Relaxed structures: Pm-3m BaNbO3(100) on R-3m Bi(01-12)

5 cells of BaNbO3(100) on 4 of Bi(01-12), with [02-1] along [2-1-10]; the film is strained by +4.9% and −1.0% in the plane and −0.8% along its normal. The learned potential PET-MAD placed the film on the substrate, for up to three pairs of terminations. DFT then relaxed up to 6 Å on each side of the interface, with the rest of the substrate held and the rest of the film rigid, and the same atoms of each slab alone.

The interface (15 Ba, 32 Bi, 15 Nb and 45 O atoms), relaxed in r2SCAN+rVV10:
107
Lattice="9.0474 0 0 0 9.5832 0 0 0 36" pbc="T T F"
Bi 4.514 3.027 6.506
Bi 9.038 3.027 6.506
Bi 4.514 7.819 6.506
Bi 9.038 7.819 6.506
Bi 2.253 0.256 6.569
Bi 6.777 0.256 6.569
Bi 2.253 5.047 6.569
Bi 6.777 5.047 6.569
Bi 2.254 0.551 9.619
Bi 6.778 0.551 9.619
Bi 4.516 2.61 9.582
Bi 9.04 2.61 9.582
Bi 2.254 5.342 9.619
Bi 6.778 5.342 9.619
Bi 4.516 7.401 9.582
Bi 9.04 7.401 9.582
Bi 4.506 2.998 12.942
Bi 0.037 3.1 12.871
Bi 6.75 5.098 12.924
Bi 6.83 0.354 12.981
Bi 2.317 5.157 12.982
Bi 9.044 7.794 12.96
Bi 4.553 7.888 13.006
Bi 2.228 0.308 13.052
Bi 0.065 2.859 15.939
Bi 6.713 5.361 15.998
Bi 2.235 0.643 16.123
Bi 6.931 0.729 16.072
Bi 4.553 2.634 16.056
Bi 2.287 5.523 16.1
Bi 8.963 7.441 16.066
Bi 4.552 7.584 16.077
Ba 1.771 7.901 19.323
Ba 5.364 0.277 19.357
Ba 8.981 2.137 19.431
Ba 3.578 4.099 19.355
Ba 7.214 6.021 19.449
O 2.679 1.221 19.532
O 6.282 3.1 19.533
O 0.851 5.045 19.533
O 4.458 6.917 19.53
O 8.099 8.879 19.528
Nb 2.668 1.204 21.416
O 1.764 3.125 21.449
Nb 6.276 3.127 21.415
Nb 0.867 5.035 21.415
Nb 4.467 6.963 21.415
O 9.004 6.959 21.449
O 3.569 8.869 21.439
Nb 8.096 8.873 21.413
O 0.856 0.25 21.466
O 7.187 1.202 21.451
O 4.476 2.161 21.48
O 8.093 4.08 21.469
O 5.378 5.032 21.451
O 2.663 5.998 21.48
O 6.283 7.913 21.458
Ba 5.382 0.248 23.5
O 2.664 1.202 23.466
Ba 8.997 2.164 23.506
O 6.286 3.12 23.468
Ba 3.571 4.08 23.502
O 0.853 5.036 23.468
Ba 7.19 5.996 23.506
O 4.476 6.955 23.465
Ba 1.759 7.912 23.498
O 8.092 8.87 23.465
O 0.855 0.244 25.499
Nb 2.666 1.203 25.496
O 7.189 1.205 25.494
O 4.473 2.161 25.499
O 1.761 3.122 25.494
Nb 6.285 3.12 25.496
O 8.092 4.078 25.499
Nb 0.857 5.037 25.496
O 5.38 5.038 25.494
O 2.664 5.994 25.499
Nb 4.475 6.953 25.496
O 8.999 6.955 25.494
O 6.283 7.911 25.499
O 3.57 8.871 25.494
Nb 8.094 8.87 25.496
O 2.663 1.203 27.536
O 6.282 3.12 27.536
O 0.854 5.037 27.536
O 4.473 6.953 27.536
O 8.092 8.87 27.536
Ba 5.378 0.245 27.602
Ba 8.997 2.162 27.602
Ba 3.569 4.078 27.602
Ba 7.188 5.995 27.602
Ba 1.759 7.912 27.602
O 0.853 0.245 29.531
Nb 2.667 1.2 29.45
O 7.186 1.213 29.491
O 4.472 2.162 29.531
O 1.758 3.13 29.491
Nb 6.286 3.117 29.45
O 8.091 4.079 29.531
Nb 0.857 5.034 29.45
O 5.377 5.046 29.491
O 2.662 5.995 29.531
Nb 4.476 6.95 29.45
O 8.996 6.963 29.491
O 6.281 7.912 29.531
O 3.567 8.88 29.491
Nb 8.095 8.867 29.45

The strained slab of Pm-3m BaNbO3(100) alone (15 Ba, 15 Nb and 45 O atoms), relaxed in r2SCAN+rVV10:
75
Lattice="9.0474 0 0 0 9.5832 0 0 0 24" pbc="T T F"
Ba 5.382 0.252 7.044
O 2.665 1.201 6.991
Ba 9.001 2.165 7.044
O 6.285 3.118 6.991
Ba 3.572 4.085 7.044
O 0.857 5.035 6.991
Ba 7.191 5.999 7.044
O 4.475 6.948 6.99
Ba 1.763 7.916 7.044
O 8.095 8.87 6.99
O 0.857 0.246 8.949
Nb 2.667 1.206 8.941
O 7.191 1.204 8.937
O 4.476 2.163 8.948
O 1.762 3.121 8.937
Nb 6.286 3.122 8.942
O 8.095 4.08 8.948
Nb 0.857 5.038 8.941
O 5.381 5.037 8.937
O 2.666 5.996 8.95
Nb 4.476 6.955 8.941
O 9 6.954 8.936
O 6.285 7.913 8.948
O 3.572 8.871 8.936
Nb 8.095 8.872 8.941
O 2.667 1.204 10.959
O 6.285 3.121 10.959
O 0.857 5.038 10.959
O 4.476 6.955 10.959
O 8.094 8.871 10.959
Ba 5.381 0.246 11.067
Ba 9 2.163 11.067
Ba 3.571 4.08 11.067
Ba 7.191 5.996 11.067
Ba 1.762 7.913 11.067
O 0.856 0.245 13.009
Nb 2.667 1.204 13.005
O 7.19 1.206 13.004
O 4.475 2.162 13.009
O 1.762 3.122 13.004
Nb 6.286 3.121 13.005
O 8.094 4.079 13.009
Nb 0.858 5.037 13.005
O 5.381 5.039 13.004
O 2.665 5.995 13.009
Nb 4.477 6.954 13.005
O 9 6.956 13.004
O 6.284 7.912 13.009
O 3.571 8.872 13.004
Nb 8.096 8.871 13.005
O 2.665 1.204 15.045
O 6.284 3.121 15.045
O 0.855 5.037 15.045
O 4.474 6.954 15.045
O 8.093 8.871 15.045
Ba 5.379 0.246 15.111
Ba 8.998 2.162 15.111
Ba 3.57 4.079 15.111
Ba 7.189 5.996 15.111
Ba 1.76 7.912 15.111
O 0.854 0.246 17.041
Nb 2.668 1.201 16.96
O 7.187 1.214 17
O 4.473 2.163 17.041
O 1.759 3.131 17
Nb 6.287 3.118 16.96
O 8.092 4.08 17.041
Nb 0.858 5.035 16.96
O 5.378 5.047 17
O 2.664 5.996 17.041
Nb 4.477 6.951 16.96
O 8.997 6.964 17
O 6.283 7.913 17.041
O 3.568 8.88 17
Nb 8.096 8.868 16.96

The interface (15 Ba, 32 Bi, 15 Nb and 45 O atoms), relaxed in r2SCAN+rVV10:
107
Lattice="9.0474 0 0 0 9.5832 0 0 0 35.84" pbc="T T F"
Bi 4.514 3.027 6.64
Bi 9.038 3.027 6.64
Bi 4.514 7.819 6.64
Bi 9.038 7.819 6.64
Bi 2.253 0.256 6.703
Bi 6.777 0.256 6.703
Bi 2.253 5.047 6.703
Bi 6.777 5.047 6.703
Bi 4.516 2.61 9.716
Bi 9.04 2.61 9.716
Bi 4.516 7.401 9.716
Bi 9.04 7.401 9.716
Bi 2.254 0.551 9.754
Bi 6.778 0.551 9.754
Bi 2.254 5.342 9.754
Bi 6.778 5.342 9.754
Bi 4.419 2.841 12.921
Bi 2.295 5.02 13.02
Bi 0.019 2.959 13.143
Bi 6.684 4.892 13.101
Bi 8.953 7.602 13.067
Bi 2.129 0.132 13.232
Bi 6.797 0.222 13.159
Bi 4.506 7.751 13.199
Bi 8.944 7.218 16.098
Bi 6.778 0.539 16.196
Bi 4.398 2.382 16.191
Bi 6.646 5.175 16.181
Bi 2.15 0.32 16.328
Bi 9.021 2.735 16.268
Bi 2.246 5.28 16.269
Bi 4.521 7.476 16.285
Nb 7.884 4.491 19.104
Nb 2.49 6.372 19.149
Nb 6.152 8.282 19.126
O 7.994 9.064 19.14
O 5.28 0.353 19.219
Nb 0.703 0.589 19.153
Nb 4.291 2.565 19.175
O 6.144 3.335 19.186
O 3.456 4.224 19.247
O 0.659 5.234 19.176
O 7.053 6.207 19.212
O 1.647 8.052 19.187
O 2.555 1.45 19.256
O 8.893 2.251 19.258
O 4.294 7.12 19.261
O 0.745 0.385 21.126
Ba 7.044 1.469 21.093
Ba 1.579 3.383 21.096
O 7.928 4.282 21.103
Ba 5.225 5.312 21.116
O 2.478 6.142 21.124
Ba 8.845 7.208 21.104
O 6.165 8.117 21.111
Ba 3.44 9.134 21.099
O 4.374 2.318 21.158
Nb 0.717 0.445 23.147
O 8.852 2.365 23.148
Nb 7.939 4.289 23.141
Nb 6.138 8.124 23.143
O 5.238 0.451 23.175
O 2.522 1.407 23.172
Nb 4.332 2.368 23.158
O 6.138 3.329 23.176
O 3.423 4.278 23.164
O 0.702 5.243 23.172
Nb 2.51 6.197 23.153
O 7.04 6.206 23.158
O 4.324 7.161 23.152
O 1.616 8.113 23.168
O 7.952 9.078 23.169
Ba 7.042 1.413 25.136
Ba 1.614 3.33 25.136
Ba 5.233 5.246 25.136
Ba 8.852 7.163 25.136
Ba 3.423 9.08 25.136
O 0.708 0.455 25.183
O 4.327 2.372 25.183
O 7.946 4.288 25.183
O 2.518 6.205 25.183
O 6.136 8.121 25.183
Nb 0.71 0.459 27.219
O 5.234 0.458 27.218
O 2.518 1.416 27.202
Nb 4.329 2.375 27.219
O 8.852 2.374 27.218
O 6.137 3.333 27.202
O 3.424 4.291 27.218
Nb 7.948 4.292 27.219
O 0.709 5.249 27.202
Nb 2.519 6.209 27.219
O 7.043 6.207 27.218
O 4.327 7.166 27.202
O 1.615 8.124 27.218
Nb 6.138 8.125 27.219
O 7.947 9.082 27.202
Ba 7.048 1.42 29.068
Ba 1.62 3.337 29.068
Ba 5.239 5.253 29.068
Ba 8.858 7.17 29.068
Ba 3.429 9.087 29.068
O 0.706 0.45 29.197
O 4.325 2.367 29.197
O 7.944 4.283 29.197
O 2.515 6.2 29.197
O 6.134 8.117 29.197

The strained slab of Pm-3m BaNbO3(100) alone (15 Ba, 15 Nb and 45 O atoms), relaxed in r2SCAN+rVV10:
75
Lattice="9.0474 0 0 0 9.5832 0 0 0 24" pbc="T T F"
O 5.232 0.445 7.019
O 2.52 1.402 6.982
O 8.851 2.362 7.019
O 6.138 3.319 6.982
O 3.422 4.278 7.019
O 0.71 5.235 6.982
O 7.041 6.195 7.019
O 4.329 7.152 6.982
O 1.613 8.111 7.018
O 7.948 9.068 6.982
Nb 0.709 0.441 7.069
Nb 4.328 2.358 7.069
Nb 7.947 4.274 7.069
Nb 2.519 6.191 7.069
Nb 6.138 8.108 7.069
Ba 7.043 1.399 8.892
Ba 1.615 3.316 8.892
Ba 5.233 5.232 8.892
Ba 8.852 7.149 8.893
Ba 3.424 9.066 8.892
O 0.708 0.445 8.963
O 4.327 2.362 8.963
O 7.946 4.279 8.963
O 2.518 6.195 8.963
O 6.137 8.112 8.963
Nb 0.709 0.442 11.002
O 5.232 0.444 11.004
O 2.519 1.401 10.999
Nb 4.328 2.358 11.003
O 8.851 2.36 11.004
O 6.138 3.317 10.999
O 3.423 4.277 11.004
Nb 7.947 4.275 11.002
O 0.709 5.234 10.999
Nb 2.518 6.192 11.003
O 7.042 6.193 11.003
O 4.328 7.15 10.999
O 1.614 8.11 11.004
Nb 6.137 8.108 11.003
O 7.947 9.067 10.999
O 0.709 0.444 13.026
Ba 7.043 1.402 12.98
O 4.328 2.36 13.026
Ba 1.614 3.318 12.98
O 7.947 4.277 13.026
Ba 5.233 5.235 12.98
O 2.518 6.193 13.026
Ba 8.852 7.152 12.98
O 6.137 8.11 13.026
Ba 3.424 9.068 12.98
O 2.518 1.404 15.046
O 6.138 3.321 15.046
O 0.709 5.238 15.046
O 4.328 7.154 15.046
O 7.947 9.071 15.046
Nb 0.71 0.447 15.063
O 5.234 0.446 15.062
Nb 4.329 2.364 15.063
O 8.853 2.363 15.062
O 3.425 4.279 15.062
Nb 7.948 4.28 15.063
Nb 2.52 6.197 15.063
O 7.043 6.196 15.062
O 1.615 8.113 15.062
Nb 6.139 8.114 15.063
Ba 7.049 1.409 16.912
Ba 1.62 3.325 16.912
Ba 5.239 5.242 16.912
Ba 8.858 7.159 16.912
Ba 3.43 9.075 16.912
O 0.706 0.439 17.041
O 4.325 2.355 17.041
O 7.944 4.272 17.041
O 2.516 6.189 17.041
O 6.135 8.105 17.041
